Relaxed surfaces of PLi6Zn2 (P-3m1)

Miller indices refer to the conventional cell with roughly a = 4.3 Å, c = 8.3 Å. A slab's termination, or an adsorbate's site, needn't be the most stable one. Unless it was free, the lattice is the bulk crystal's, which may come from another functional.

A (0001) slab (6 Li, 1 P and 2 Zn atoms), relaxed in RPBE with the first 3 atoms held:
9
Lattice="4.357 0 0 -2.1785 3.7733 0 0 0 21.4423" pbc="T T F"
Li 2.178 1.258 9.583
Li 0 0 10.619
Zn 0 2.516 11.726
Li 2.178 1.258 7.088
P 0 0 8.133
Li 0 2.516 8.392
Zn 2.178 1.258 12.408
Li 0 0 13.145
Li 0 2.516 14.351

A (0001) slab (6 Li, 1 P and 2 Zn atoms), relaxed in RPBE with the first 5 atoms held:
9
Lattice="4.357 0 0 -2.1785 3.7733 0 0 0 21.4423" pbc="T T F"
Li 2.178 1.258 5.838
P 0 0 6.883
Li 0 2.516 7.142
Li 2.178 1.258 8.333
Li 0 0 9.369
Zn 0 2.516 10.606
Zn 2.178 1.258 11.2
Li 0 0 11.944
Li 0 2.516 13.215

A (0001) slab with N added as an adsorbate (18 Li, 1 N, 3 P and 6 Zn atoms), relaxed in RPBE with the first 15 atoms held:
28
Lattice="0 7.5465 0 -6.5355 3.7733 0 0 0 21.4423" pbc="T T F"
Li -2.178 1.258 5.838
Li -4.357 5.031 5.838
Li 0 5.031 5.838
P 0 0 6.883
P -2.178 3.773 6.883
P -4.357 7.547 6.883
Li -4.357 2.516 7.142
Li 0 2.516 7.142
Li -2.178 6.289 7.142
Li -2.178 1.258 8.333
Li -4.357 5.031 8.333
Li 0 5.031 8.333
Li 0 0 9.369
Li -2.178 3.773 9.369
Li -4.357 7.547 9.369
Zn -0.047 2.543 10.548
Zn -2.081 6.312 10.657
Zn -4.328 9.966 10.657
Zn -4.319 5.009 11.044
Zn -6.505 8.823 11.209
Zn -2.18 8.769 11.209
Li -2.068 3.709 11.969
Li -6.463 3.884 12.141
Li -4.417 7.428 12.141
N -4.616 5.18 13.029
Li -4.341 3.299 13.403
Li -2.849 5.883 13.403
Li -6.244 6.121 13.417

A (0001) slab with N added as an adsorbate (18 Li, 1 N, 3 P and 6 Zn atoms), relaxed in RPBE with the first 15 atoms held:
28
Lattice="0 7.5465 0 -6.5355 3.7733 0 0 0 21.4423" pbc="T T F"
Li -2.178 1.258 5.838
Li -4.357 5.031 5.838
Li 0 5.031 5.838
P 0 0 6.883
P -2.178 3.773 6.883
P -4.357 7.547 6.883
Li -4.357 2.516 7.142
Li 0 2.516 7.142
Li -2.178 6.289 7.142
Li -2.178 1.258 8.333
Li -4.357 5.031 8.333
Li 0 5.031 8.333
Li 0 0 9.369
Li -2.178 3.773 9.369
Li -4.357 7.547 9.369
Zn -6.467 6.28 10.541
Zn -4.426 10.054 10.541
Zn -2.178 6.195 10.786
Zn -2.178 8.795 11.113
Zn -4.351 4.976 11.166
Zn -0.006 4.976 11.166
Li -4.421 7.466 12.005
Li -6.472 11.239 12.005
Li -2.178 3.668 12.259
N -2.178 1.684 13.074
Li -0.358 2.277 13.337
Li -3.999 9.824 13.337
Li -2.178 7.378 13.531

A (0001) slab (18 Li, 3 P and 6 Zn atoms), relaxed in RPBE with the first 15 atoms held:
27
Lattice="0 7.5465 0 -6.5355 3.7733 0 0 0 21.4423" pbc="T T F"
Li -2.178 1.258 5.838
Li -4.357 5.031 5.838
Li 0 5.031 5.838
P 0 0 6.883
P -2.178 3.773 6.883
P -4.357 7.547 6.883
Li -4.357 2.516 7.142
Li 0 2.516 7.142
Li -2.178 6.289 7.142
Li -2.178 1.258 8.333
Li -4.357 5.031 8.333
Li 0 5.031 8.333
Li 0 0 9.369
Li -2.178 3.773 9.369
Li -4.357 7.547 9.369
Zn -4.353 2.516 10.593
Zn -0.004 2.516 10.593
Zn -2.178 6.293 10.59
Zn -2.178 1.261 11.204
Zn -4.356 5.032 11.182
Zn -0.001 5.032 11.182
Li -6.528 3.77 11.903
Li -2.178 3.784 11.923
Li -4.365 7.543 11.903
Li -6.534 6.27 13.174
Li -2.178 6.327 13.172
Li -4.358 10.043 13.174
